Relaxed structures from a DFT study of Cu on Si's site at the Si core of the basal 30° Shockley partial in SiC (P63mc)

They can include metastable forms and reference structures, such as a clean host or a free molecule. Learned potentials proposed many of the starting structures, and made any amorphous part.

The defect in the perfect supercell (C448CuSi447, charge -3), relaxed in r2SCAN:
896
Lattice="18.6574 -20.1532 -1.5388 18.6574 20.1532 1.5388 0 0 12.3107" pbc="T T T"
Si 17.785 -17.645 -0.026
C 17.755 -15.715 0.022
Si 15.998 -15.117 0.004
Si 21.322 -15.117 -0.006
C 15.987 -13.218 0
C 21.326 -13.218 0.004
Si 14.217 -12.597 -0.001
Si 19.544 -12.603 -0.003
Si 24.873 -12.6 0
C 14.213 -10.697 0
C 19.546 -10.699 0
C 24.877 -10.701 0
Si 10.661 -10.079 0
Si 15.993 -10.081 -0.001
Si 21.322 -10.081 0
Si 26.653 -10.079 0
C 10.661 -8.189 0
C 15.992 -8.188 0
C 21.323 -8.188 0
C 26.654 -8.189 0
Si 7.106 -7.556 0
Si 12.438 -7.558 0
Si 17.769 -7.56 0
Si 23.1 -7.56 0
Si 28.432 -7.557 0
C 7.11 -5.665 0
C 12.439 -5.663 0
C 17.769 -5.662 0
C 23.1 -5.663 0
C 28.43 -5.664 0
Si 5.327 -5.035 0
Si 10.66 -5.039 0
Si 15.992 -5.041 0
Si 21.324 -5.041 0
Si 26.657 -5.039 0
Si 31.992 -5.031 0
C 5.336 -3.153 0
C 10.664 -3.151 0
C 15.993 -3.151 0
C 21.323 -3.151 0
C 26.653 -3.151 0
C 31.986 -3.149 0
Si 3.542 -2.517 0
Si 8.881 -2.519 0
Si 14.215 -2.521 0
Si 19.547 -2.521 0
Si 24.879 -2.52 0
Si 30.218 -2.516 0
C 35.392 -0.683 0
C 3.559 -0.63 0
C 8.89 -0.625 0
C 14.217 -0.626 0
C 19.546 -0.626 0
C 24.875 -0.625 0
C 30.202 -0.624 0
Si 5.313 -0.006 0
Si 10.659 -0.002 0
Si 15.992 -0.002 0
Si 21.323 -0.002 0
Si 26.656 -0.002 0
Si 32 -0.007 0
C 18.656 -18.263 1.539
Si 20.425 -17.645 1.527
C 15.098 -15.738 1.542
C 20.433 -15.734 1.536
Si 18.65 -15.117 1.537
C 13.325 -13.226 1.539
C 18.66 -13.217 1.543
C 23.99 -13.226 1.54
Si 16.883 -12.6 1.537
Si 22.209 -12.598 1.539
C 11.549 -10.701 1.539
C 16.88 -10.698 1.539
C 22.213 -10.697 1.54
Si 13.327 -10.079 1.539
Si 18.659 -10.082 1.538
Si 23.988 -10.08 1.539
C 7.996 -8.19 1.539
C 13.326 -8.188 1.539
C 18.658 -8.187 1.539
C 23.989 -8.188 1.539
C 29.319 -8.19 1.539
Si 9.772 -7.558 1.539
Si 15.104 -7.56 1.539
Si 20.434 -7.56 1.539
Si 25.766 -7.558 1.539
C 9.774 -5.664 1.539
C 15.104 -5.663 1.539
C 20.435 -5.662 1.539
C 25.765 -5.663 1.539
C 31.096 -5.664 1.539
Si 7.993 -5.037 1.539
Si 13.326 -5.04 1.539
Si 18.658 -5.041 1.539
Si 23.99 -5.04 1.539
Si 29.324 -5.037 1.539
C 7.999 -3.151 1.539
C 13.328 -3.151 1.539
C 18.658 -3.151 1.539
C 23.988 -3.151 1.539
C 29.318 -3.151 1.539
Si 6.213 -2.517 1.538
Si 11.549 -2.52 1.539
Si 16.881 -2.521 1.539
Si 22.213 -2.521 1.539
Si 27.547 -2.519 1.539
Si 32.887 -2.507 1.539
C 6.226 -0.625 1.539
C 11.553 -0.625 1.539
C 16.882 -0.626 1.539
C 22.21 -0.626 1.539
C 27.538 -0.625 1.539
Si 2.624 -0.016 1.535
Si 7.991 -0.003 1.538
Si 13.326 -0.002 1.539
Si 18.658 -0.002 1.539
Si 23.989 -0.002 1.539
Si 29.323 -0.003 1.539
Si 34.674 -0.015 1.508
C 2.668 1.889 1.539
C 7.999 1.888 1.539
C 13.329 1.886 1.539
C 18.658 1.886 1.539
C 23.987 1.887 1.539
C 29.317 1.888 1.539
C 34.646 1.89 1.54
Si 4.426 2.509 1.538
Si 9.769 2.517 1.539
Si 15.103 2.518 1.539
Si 20.435 2.518 1.539
Si 25.768 2.517 1.539
Si 31.105 2.513 1.537
C 4.448 4.414 1.541
C 9.775 4.413 1.539
C 15.105 4.411 1.539
C 20.434 4.411 1.539
C 25.764 4.412 1.539
C 31.095 4.414 1.539
Si 7.993 5.034 1.538
Si 13.326 5.036 1.539
Si 18.658 5.037 1.539
Si 23.99 5.037 1.539
Si 29.324 5.034 1.539
C 7.997 6.926 1.539
C 13.327 6.923 1.539
C 18.658 6.923 1.539
C 23.988 6.924 1.539
C 29.317 6.926 1.539
Si 11.549 7.556 1.539
Si 16.881 7.557 1.539
Si 22.212 7.557 1.539
Si 27.544 7.556 1.539
C 11.55 9.45 1.539
C 16.881 9.447 1.539
C 22.211 9.448 1.539
C 27.541 9.451 1.539
Si 13.327 10.077 1.539
Si 18.658 10.077 1.539
Si 23.988 10.076 1.539
C 13.327 11.961 1.539
C 18.657 11.956 1.539
C 23.989 11.96 1.539
Si 15.106 12.599 1.539
Si 20.433 12.6 1.539
C 15.104 14.485 1.539
C 20.434 14.48 1.539
Si 18.657 15.134 1.539
C 18.657 16.996 1.539
Si 16.88 17.668 1.539
C 32.849 -0.62 1.559
C 0.96 -0.682 1.657
Si 0.018 -0.016 3.038
Si 17.776 -17.644 3.067
C 17.767 -15.737 3.08
Si 15.994 -15.124 3.076
Si 21.316 -15.123 3.073
C 15.992 -13.226 3.078
C 21.324 -13.225 3.078
Si 14.218 -12.6 3.077
Si 19.546 -12.598 3.077
Si 24.874 -12.6 3.077
C 14.215 -10.7 3.078
C 19.548 -10.697 3.079
C 24.878 -10.701 3.078
Si 10.661 -10.079 3.078
Si 15.993 -10.081 3.077
Si 21.323 -10.079 3.078
Si 26.653 -10.079 3.078
C 10.661 -8.189 3.078
C 15.992 -8.188 3.078
C 21.323 -8.187 3.078
C 26.654 -8.189 3.078
Si 7.105 -7.556 3.078
Si 12.438 -7.559 3.078
Si 17.769 -7.56 3.077
Si 23.1 -7.559 3.077
Si 28.432 -7.557 3.078
C 7.109 -5.664 3.078
C 12.439 -5.663 3.078
C 17.769 -5.662 3.077
C 23.1 -5.663 3.078
C 28.43 -5.664 3.077
Si 5.326 -5.034 3.076
Si 10.66 -5.039 3.078
Si 15.992 -5.041 3.078
Si 21.324 -5.041 3.077
Si 26.656 -5.039 3.077
Si 31.989 -5.035 3.078
C 5.333 -3.152 3.078
C 10.664 -3.151 3.078
C 15.993 -3.151 3.078
C 21.323 -3.151 3.077
C 26.652 -3.151 3.077
C 31.981 -3.152 3.078
Si 3.544 -2.506 3.068
Si 8.882 -2.519 3.078
Si 14.215 -2.521 3.078
Si 19.547 -2.521 3.078
Si 24.879 -2.52 3.077
Si 30.213 -2.518 3.078
C 3.583 -0.619 3.084
C 8.89 -0.625 3.078
C 14.218 -0.626 3.077
C 19.546 -0.626 3.078
C 24.874 -0.625 3.078
C 30.194 -0.625 3.084
C 35.535 -0.629 3.078
Si 5.331 -0.003 3.082
Si 10.66 -0.002 3.078
Si 15.992 -0.002 3.077
Si 21.323 -0.002 3.077
Si 26.655 -0.002 3.078
Si 31.982 -0.003 3.079
C 5.337 1.89 3.078
C 10.664 1.887 3.078
C 15.993 1.886 3.078
C 21.323 1.886 3.077
C 26.652 1.887 3.078
C 31.979 1.89 3.081
Si 7.102 2.516 3.078
Si 12.437 2.517 3.078
Si 17.769 2.518 3.078
Si 23.101 2.518 3.077
Si 28.435 2.516 3.077
Si 33.771 2.509 3.067
C 7.111 4.414 3.079
C 12.44 4.412 3.078
C 17.77 4.411 3.078
C 23.099 4.412 3.077
C 28.429 4.413 3.078
Si 5.327 5.031 3.076
Si 10.66 5.035 3.078
Si 15.992 5.037 3.078
Si 21.324 5.037 3.078
Si 26.656 5.036 3.078
Si 31.988 5.032 3.078
C 10.662 6.925 3.078
C 15.992 6.923 3.078
C 21.323 6.923 3.078
C 26.653 6.925 3.078
Si 8.883 7.555 3.077
Si 14.215 7.557 3.078
Si 19.546 7.557 3.078
Si 24.877 7.557 3.078
Si 30.21 7.555 3.078
C 14.215 9.448 3.078
C 19.546 9.447 3.078
C 24.876 9.45 3.078
C 8.885 9.451 3.078
Si 10.662 10.076 3.078
Si 15.993 10.077 3.078
Si 21.322 10.078 3.078
Si 26.653 10.076 3.078
C 15.992 11.958 3.078
C 21.323 11.959 3.078
Si 12.441 12.598 3.077
Si 17.77 12.6 3.077
Si 23.099 12.597 3.077
C 17.769 14.48 3.078
C 23.103 14.482 3.078
Si 15.997 15.12 3.08
Si 21.321 15.121 3.074
C 15.991 16.985 3.085
C 21.33 16.986 3.074
Si 19.545 17.669 3.078
C 18.653 -18.261 4.616
Si 20.43 -17.644 4.616
C 15.101 -15.739 4.616
C 20.434 -15.739 4.616
Si 18.654 -15.124 4.616
C 13.326 -13.226 4.617
C 18.659 -13.224 4.616
C 23.99 -13.227 4.616
Si 16.882 -12.601 4.616
Si 22.209 -12.601 4.616
C 11.549 -10.701 4.616
C 16.881 -10.699 4.616
C 22.213 -10.7 4.616
Si 13.328 -10.08 4.617
Si 18.659 -10.08 4.616
Si 23.988 -10.08 4.616
C 7.996 -8.19 4.617
C 13.327 -8.189 4.617
C 18.657 -8.186 4.616
C 23.989 -8.188 4.616
C 29.319 -8.191 4.617
Si 9.772 -7.558 4.617
Si 15.104 -7.559 4.616
Si 20.434 -7.559 4.616
Si 25.766 -7.559 4.616
C 9.774 -5.664 4.617
C 15.104 -5.663 4.617
C 20.435 -5.662 4.616
C 25.765 -5.663 4.616
C 31.094 -5.666 4.617
Si 7.993 -5.037 4.616
Si 13.326 -5.04 4.617
Si 18.658 -5.041 4.616
Si 23.99 -5.04 4.616
Si 29.322 -5.038 4.617
C 7.999 -3.151 4.617
C 13.329 -3.151 4.617
C 18.658 -3.151 4.616
C 23.987 -3.151 4.616
C 29.315 -3.152 4.617
Si 6.214 -2.516 4.615
Si 11.549 -2.52 4.616
Si 16.881 -2.521 4.616
Si 22.212 -2.521 4.616
Si 27.544 -2.519 4.617
Si 32.877 -2.517 4.615
C 0.879 -0.618 4.632
C 6.233 -0.624 4.621
C 11.555 -0.625 4.616
C 16.882 -0.626 4.616
C 22.21 -0.626 4.616
C 27.535 -0.625 4.619
C 32.867 -0.625 4.618
Si 2.656 -0.008 4.607
Si 7.997 -0.002 4.619
Si 13.327 -0.002 4.616
Si 18.658 -0.002 4.616
Si 23.988 -0.002 4.616
Si 29.317 -0.002 4.618
Si 34.66 -0.007 4.606
C 2.664 1.888 4.615
C 8.001 1.888 4.617
C 13.329 1.887 4.616
C 18.658 1.886 4.616
C 23.987 1.887 4.616
C 29.315 1.888 4.618
C 34.647 1.888 4.615
Si 4.434 2.511 4.614
Si 9.771 2.517 4.617
Si 15.104 2.518 4.616
Si 20.435 2.518 4.616
Si 25.767 2.518 4.616
Si 31.101 2.516 4.616
C 4.443 4.413 4.616
C 9.776 4.413 4.617
C 15.105 4.411 4.617
C 20.434 4.411 4.616
C 25.764 4.413 4.616
C 31.092 4.415 4.618
Si 7.994 5.034 4.617
Si 13.326 5.036 4.616
Si 18.658 5.037 4.616
Si 23.99 5.037 4.616
Si 29.322 5.035 4.617
C 7.998 6.926 4.617
C 13.327 6.924 4.617
C 18.658 6.923 4.617
C 23.988 6.924 4.617
C 29.317 6.926 4.617
Si 11.549 7.556 4.616
Si 16.881 7.557 4.616
Si 22.212 7.558 4.617
Si 27.543 7.556 4.617
C 11.55 9.45 4.616
C 16.881 9.447 4.617
C 22.211 9.449 4.617
C 27.541 9.451 4.617
Si 13.327 10.076 4.616
Si 18.658 10.078 4.616
Si 23.987 10.077 4.617
C 13.326 11.96 4.617
C 18.658 11.958 4.617
C 23.988 11.961 4.617
Si 15.105 12.597 4.617
Si 20.433 12.601 4.616
C 15.101 14.481 4.619
C 20.434 14.485 4.616
Si 18.652 15.121 4.615
C 18.65 16.986 4.619
Si 16.885 17.636 4.609
Si 19.535 17.649 6.147
Si 17.776 -17.644 6.165
C 17.767 -15.737 6.152
Si 15.994 -15.124 6.157
Si 21.316 -15.124 6.159
C 15.992 -13.226 6.155
C 21.324 -13.225 6.154
Si 14.218 -12.6 6.156
Si 19.546 -12.598 6.155
Si 24.874 -12.6 6.155
C 14.215 -10.7 6.155
C 19.548 -10.697 6.154
C 24.878 -10.701 6.155
Si 10.662 -10.079 6.155
Si 15.993 -10.081 6.155
Si 21.323 -10.079 6.155
Si 26.653 -10.079 6.155
C 10.661 -8.189 6.155
C 15.992 -8.188 6.155
C 21.323 -8.187 6.155
C 26.654 -8.19 6.155
Si 7.105 -7.555 6.155
Si 12.438 -7.559 6.155
Si 17.769 -7.56 6.155
Si 23.1 -7.559 6.155
Si 28.432 -7.558 6.155
C 7.108 -5.663 6.155
C 12.439 -5.663 6.155
C 17.769 -5.662 6.155
C 23.1 -5.662 6.155
C 28.429 -5.665 6.155
Si 5.325 -5.033 6.155
Si 10.66 -5.039 6.155
Si 15.992 -5.041 6.155
Si 21.324 -5.041 6.155
Si 26.655 -5.039 6.155
Si 31.987 -5.036 6.155
C 10.664 -3.151 6.155
C 15.993 -3.151 6.155
C 21.323 -3.151 6.155
C 26.651 -3.151 6.155
C 31.98 -3.152 6.155
C 5.331 -3.15 6.155
Si 3.543 -2.512 6.155
Si 8.883 -2.519 6.155
Si 14.215 -2.521 6.155
Si 19.547 -2.521 6.155
Si 24.878 -2.52 6.155
Si 30.21 -2.519 6.155
C 3.556 -0.622 6.155
C 8.896 -0.625 6.155
C 14.218 -0.625 6.155
C 19.546 -0.626 6.155
C 24.872 -0.625 6.155
C 30.202 -0.625 6.155
C 35.531 -0.624 6.155
Si 0.004 -0.003 6.155
Si 5.326 -0.004 6.155
Si 10.663 -0.002 6.155
Si 15.992 -0.002 6.155
Si 21.323 -0.002 6.155
Si 26.651 -0.002 6.155
Si 31.99 -0.003 6.155
C 5.333 1.888 6.155
C 10.666 1.887 6.155
C 15.993 1.886 6.155
C 21.322 1.886 6.155
C 26.65 1.888 6.155
C 31.981 1.888 6.155
Si 7.102 2.515 6.155
Si 12.438 2.518 6.155
Si 17.769 2.518 6.155
Si 23.101 2.518 6.155
Si 28.433 2.517 6.155
Si 33.769 2.511 6.155
C 7.109 4.413 6.155
C 12.441 4.412 6.155
C 17.77 4.411 6.155
C 23.099 4.412 6.155
C 28.427 4.414 6.155
Si 5.325 5.031 6.155
Si 10.661 5.036 6.155
Si 15.992 5.037 6.155
Si 21.324 5.037 6.155
Si 26.655 5.036 6.155
Si 31.988 5.032 6.155
C 10.663 6.925 6.155
C 15.992 6.923 6.155
C 21.323 6.923 6.155
C 26.652 6.925 6.155
Si 8.883 7.555 6.155
Si 14.215 7.557 6.155
Si 19.546 7.558 6.155
Si 24.877 7.557 6.155
Si 30.21 7.555 6.155
C 14.215 9.448 6.155
C 19.546 9.448 6.155
C 8.885 9.451 6.155
C 24.876 9.45 6.156
Si 10.662 10.075 6.155
Si 15.993 10.076 6.155
Si 21.322 10.079 6.155
Si 26.653 10.076 6.155
C 15.992 11.958 6.156
C 21.323 11.961 6.156
Si 12.44 12.597 6.155
Si 17.769 12.598 6.156
Si 23.097 12.6 6.155
C 17.767 14.481 6.157
C 23.099 14.49 6.155
Si 15.993 15.119 6.155
Si 21.316 15.125 6.152
C 15.989 16.999 6.157
C 21.321 17.005 6.153
C 18.656 -18.263 7.694
Si 20.425 -17.644 7.706
C 15.098 -15.738 7.691
C 20.433 -15.734 7.697
Si 18.65 -15.117 7.696
C 13.325 -13.226 7.694
C 18.66 -13.217 7.69
C 23.99 -13.226 7.693
Si 16.883 -12.6 7.696
Si 22.209 -12.598 7.693
C 11.549 -10.701 7.694
C 16.88 -10.698 7.694
C 22.213 -10.698 7.692
Si 13.327 -10.079 7.694
Si 18.659 -10.082 7.694
Si 23.988 -10.079 7.694
C 7.996 -8.19 7.694
C 13.326 -8.188 7.694
C 18.658 -8.187 7.694
C 23.989 -8.188 7.694
C 29.319 -8.191 7.694
Si 9.772 -7.558 7.694
Si 15.104 -7.56 7.694
Si 20.434 -7.56 7.694
Si 25.766 -7.559 7.694
C 9.774 -5.664 7.694
C 15.104 -5.663 7.694
C 20.435 -5.662 7.694
C 25.765 -5.663 7.694
C 31.094 -5.666 7.694
Si 7.993 -5.037 7.694
Si 13.326 -5.04 7.694
Si 18.658 -5.041 7.694
Si 23.99 -5.04 7.694
Si 29.322 -5.038 7.694
C 7.999 -3.151 7.693
C 13.329 -3.151 7.694
C 18.658 -3.151 7.694
C 23.987 -3.151 7.694
C 29.315 -3.152 7.694
Si 6.214 -2.516 7.695
Si 11.549 -2.52 7.694
Si 16.881 -2.521 7.694
Si 22.212 -2.521 7.694
Si 27.544 -2.519 7.694
Si 32.877 -2.517 7.695
C 0.879 -0.618 7.679
C 6.233 -0.624 7.689
C 11.555 -0.625 7.695
C 16.882 -0.626 7.694
C 22.21 -0.626 7.694
C 27.535 -0.625 7.692
C 32.867 -0.625 7.692
Si 2.656 -0.008 7.704
Si 7.997 -0.002 7.692
Si 13.327 -0.002 7.694
Si 18.658 -0.002 7.694
Si 23.988 -0.002 7.694
Si 29.317 -0.002 7.693
Si 34.66 -0.007 7.705
C 2.664 1.889 7.696
C 8.001 1.888 7.693
C 13.329 1.887 7.694
C 18.658 1.886 7.694
C 23.987 1.887 7.694
C 29.315 1.888 7.693
C 34.647 1.888 7.695
Si 4.434 2.511 7.696
Si 9.771 2.517 7.694
Si 15.104 2.518 7.694
Si 20.435 2.518 7.694
Si 25.767 2.518 7.694
Si 31.101 2.516 7.695
C 4.443 4.413 7.694
C 9.776 4.413 7.694
C 15.105 4.411 7.694
C 20.434 4.411 7.694
C 25.764 4.413 7.694
C 31.092 4.415 7.693
Si 7.994 5.034 7.694
Si 13.326 5.036 7.694
Si 18.658 5.037 7.694
Si 23.989 5.037 7.694
Si 29.322 5.035 7.694
C 7.998 6.926 7.694
C 13.327 6.923 7.694
C 18.658 6.923 7.694
C 23.988 6.924 7.694
C 29.317 6.926 7.694
Si 11.549 7.556 7.694
Si 16.881 7.557 7.694
Si 22.212 7.558 7.694
Si 27.543 7.556 7.694
C 11.55 9.45 7.694
C 16.881 9.447 7.694
C 22.211 9.449 7.694
C 27.541 9.451 7.694
Si 13.327 10.076 7.694
Si 18.658 10.077 7.694
Si 23.987 10.078 7.694
C 13.326 11.961 7.694
C 18.658 11.958 7.694
C 23.988 11.963 7.694
Si 15.105 12.598 7.694
Si 20.433 12.601 7.694
C 15.101 14.485 7.694
C 20.434 14.489 7.694
Si 18.654 15.122 7.694
C 18.656 17.001 7.694
Si 16.881 17.638 7.694
C 17.755 -15.715 9.21
Si 15.998 -15.117 9.228
Si 21.322 -15.117 9.239
C 15.987 -13.217 9.233
C 21.326 -13.218 9.229
Si 14.217 -12.597 9.234
Si 19.544 -12.604 9.235
Si 24.873 -12.6 9.233
C 14.213 -10.697 9.233
C 19.546 -10.699 9.233
C 24.877 -10.701 9.233
Si 10.661 -10.079 9.233
Si 15.993 -10.081 9.234
Si 21.322 -10.081 9.233
Si 26.653 -10.079 9.233
C 10.661 -8.189 9.233
C 15.992 -8.188 9.233
C 21.323 -8.188 9.233
C 26.654 -8.189 9.233
Si 7.105 -7.556 9.233
Si 12.438 -7.558 9.233
Si 17.769 -7.56 9.233
Si 23.1 -7.56 9.233
Si 28.432 -7.557 9.233
C 7.109 -5.664 9.232
C 12.439 -5.663 9.233
C 17.769 -5.662 9.233
C 23.1 -5.663 9.233
C 28.43 -5.664 9.233
Si 5.326 -5.034 9.235
Si 10.66 -5.039 9.233
Si 15.992 -5.041 9.233
Si 21.324 -5.041 9.233
Si 26.656 -5.039 9.233
Si 31.989 -5.035 9.233
C 5.333 -3.152 9.232
C 10.664 -3.151 9.233
C 15.993 -3.151 9.233
C 21.323 -3.151 9.233
C 26.652 -3.151 9.233
C 31.981 -3.152 9.232
Si 3.544 -2.506 9.242
Si 8.882 -2.519 9.233
Si 14.215 -2.521 9.233
Si 19.547 -2.521 9.233
Si 24.879 -2.52 9.233
Si 30.213 -2.517 9.232
C 3.583 -0.619 9.227
C 8.89 -0.625 9.233
C 14.218 -0.626 9.233
C 19.546 -0.626 9.233
C 24.874 -0.625 9.233
C 30.194 -0.625 9.227
C 35.535 -0.629 9.232
Si 5.331 -0.003 9.229
Si 10.66 -0.002 9.233
Si 15.992 -0.002 9.233
Si 21.323 -0.002 9.233
Si 26.655 -0.002 9.233
Si 31.982 -0.003 9.232
C 5.337 1.89 9.232
C 10.664 1.887 9.233
C 15.993 1.886 9.233
C 21.323 1.886 9.233
C 26.652 1.887 9.233
C 31.979 1.89 9.229
Si 7.102 2.516 9.233
Si 12.437 2.517 9.233
Si 17.769 2.518 9.233
Si 23.101 2.518 9.233
Si 28.435 2.516 9.233
Si 33.771 2.509 9.243
C 7.111 4.414 9.232
C 12.44 4.412 9.233
C 17.77 4.411 9.233
C 23.099 4.412 9.233
C 28.429 4.413 9.233
Si 5.327 5.031 9.234
Si 10.66 5.035 9.233
Si 15.992 5.037 9.233
Si 21.324 5.037 9.233
Si 26.656 5.036 9.233
Si 31.988 5.032 9.233
C 10.662 6.925 9.233
C 15.992 6.923 9.233
C 21.323 6.923 9.233
C 26.653 6.925 9.233
Si 8.883 7.555 9.233
Si 14.215 7.557 9.233
Si 19.546 7.558 9.233
Si 24.877 7.557 9.233
Si 30.21 7.555 9.233
C 14.215 9.448 9.233
C 19.546 9.448 9.233
C 24.876 9.45 9.232
C 8.885 9.451 9.233
Si 10.661 10.075 9.233
Si 15.993 10.076 9.233
Si 21.322 10.079 9.233
Si 26.653 10.076 9.233
C 15.992 11.958 9.232
C 21.323 11.961 9.233
Si 12.44 12.597 9.233
Si 17.769 12.598 9.232
Si 23.097 12.6 9.233
C 17.767 14.481 9.231
C 23.099 14.49 9.233
Si 15.994 15.119 9.234
Si 21.316 15.125 9.236
C 15.988 16.999 9.231
C 21.321 17.005 9.235
Si 19.535 17.649 9.242
Si 17.784 -17.645 9.258
Si 0.018 -0.016 9.272
C 0.96 -0.682 10.653
Cu 18.655 -20.075 10.771
C 18.657 -18.071 10.771
Si 20.403 -17.646 10.772
C 15.105 -15.734 10.772
C 20.461 -15.716 10.772
Si 18.657 -15.155 10.772
C 13.324 -13.225 10.772
C 18.658 -13.231 10.772
C 23.989 -13.227 10.772
Si 16.884 -12.603 10.772
Si 22.207 -12.6 10.772
C 11.548 -10.701 10.772
C 16.881 -10.699 10.772
C 22.213 -10.699 10.772
Si 13.326 -10.078 10.772
Si 18.658 -10.082 10.772
Si 23.987 -10.08 10.772
C 7.996 -8.19 10.772
C 13.326 -8.187 10.772
C 18.658 -8.187 10.772
C 23.989 -8.188 10.772
C 29.319 -8.19 10.772
Si 9.772 -7.558 10.772
Si 15.104 -7.559 10.772
Si 20.434 -7.56 10.772
Si 25.766 -7.559 10.772
C 9.774 -5.664 10.772
C 15.104 -5.663 10.772
C 20.435 -5.662 10.772
C 25.765 -5.663 10.772
C 31.096 -5.664 10.772
Si 7.993 -5.037 10.772
Si 13.326 -5.04 10.772
Si 18.658 -5.041 10.772
Si 23.99 -5.04 10.772
Si 29.324 -5.037 10.772
C 7.999 -3.151 10.771
C 13.328 -3.151 10.772
C 18.658 -3.151 10.772
C 23.988 -3.151 10.772
C 29.318 -3.151 10.772
Si 6.213 -2.517 10.772
Si 11.549 -2.52 10.772
Si 16.881 -2.521 10.772
Si 22.213 -2.521 10.772
Si 27.547 -2.519 10.772
Si 32.887 -2.506 10.771
C 6.226 -0.625 10.772
C 11.553 -0.625 10.772
C 16.882 -0.626 10.772
C 22.21 -0.626 10.772
C 27.538 -0.625 10.772
C 32.849 -0.62 10.752
Si 2.625 -0.016 10.776
Si 7.991 -0.003 10.772
Si 13.326 -0.002 10.772
Si 18.658 -0.002 10.772
Si 23.989 -0.002 10.772
Si 29.323 -0.003 10.772
Si 34.675 -0.015 10.804
C 2.668 1.89 10.771
C 7.999 1.888 10.772
C 13.329 1.886 10.772
C 18.658 1.886 10.772
C 23.987 1.887 10.772
C 29.317 1.888 10.771
C 34.646 1.89 10.771
Si 4.426 2.509 10.772
Si 9.769 2.517 10.772
Si 15.103 2.518 10.772
Si 20.435 2.518 10.772
Si 25.768 2.517 10.772
Si 31.105 2.513 10.773
C 4.448 4.414 10.77
C 9.775 4.413 10.772
C 15.105 4.411 10.772
C 20.434 4.411 10.772
C 25.764 4.412 10.772
C 31.095 4.414 10.772
Si 7.993 5.034 10.772
Si 13.326 5.036 10.772
Si 18.658 5.037 10.772
Si 23.99 5.037 10.772
Si 29.324 5.034 10.772
C 7.997 6.926 10.772
C 13.327 6.923 10.772
C 18.658 6.923 10.772
C 23.988 6.924 10.772
C 29.317 6.926 10.772
Si 11.549 7.556 10.772
Si 16.881 7.557 10.772
Si 22.212 7.557 10.772
Si 27.544 7.556 10.772
C 11.55 9.45 10.772
C 16.881 9.447 10.772
C 22.211 9.449 10.771
C 27.541 9.451 10.772
Si 13.327 10.076 10.772
Si 18.658 10.078 10.772
Si 23.987 10.077 10.771
C 13.326 11.96 10.772
C 18.658 11.958 10.771
C 23.988 11.961 10.771
Si 15.105 12.597 10.771
Si 20.433 12.601 10.772
C 15.101 14.482 10.77
C 20.434 14.485 10.772
Si 18.652 15.122 10.773
C 18.65 16.986 10.769
Si 16.885 17.637 10.779
C 5.332 1.887 12.31
C 10.664 1.887 12.311
C 15.993 1.886 12.311
C 21.323 1.886 12.311
C 26.652 1.887 12.311
C 31.984 1.888 12.311
Si 7.098 2.514 12.311
Si 12.437 2.517 12.311
Si 17.769 2.518 12.311
Si 23.101 2.518 12.311
Si 28.436 2.516 12.311
Si 33.778 2.51 12.311
C 7.11 4.413 12.311
C 12.44 4.412 12.311
C 17.77 4.411 12.311
C 23.099 4.412 12.311
C 28.429 4.413 12.311
Si 5.325 5.03 12.31
Si 10.66 5.035 12.311
Si 15.992 5.037 12.311
Si 21.324 5.037 12.311
Si 26.657 5.035 12.311
Si 31.994 5.032 12.311
C 10.662 6.925 12.311
C 15.992 6.923 12.311
C 21.323 6.923 12.31
C 26.653 6.925 12.311
Si 8.883 7.555 12.311
Si 14.215 7.557 12.311
Si 19.546 7.557 12.31
Si 24.878 7.557 12.31
Si 30.21 7.554 12.311
C 14.215 9.448 12.311
C 19.546 9.447 12.31
C 24.876 9.45 12.31
C 8.885 9.451 12.311
Si 10.662 10.076 12.311
Si 15.993 10.077 12.311
Si 21.322 10.078 12.31
Si 26.653 10.076 12.31
C 15.992 11.958 12.31
C 21.323 11.959 12.31
Si 12.441 12.598 12.311
Si 17.77 12.6 12.312
Si 23.099 12.597 12.311
C 17.768 14.48 12.311
C 23.103 14.482 12.31
Si 15.996 15.12 12.308
Si 21.321 15.121 12.314
C 15.991 16.985 12.303
C 21.33 16.986 12.314
Si 19.545 17.669 12.31
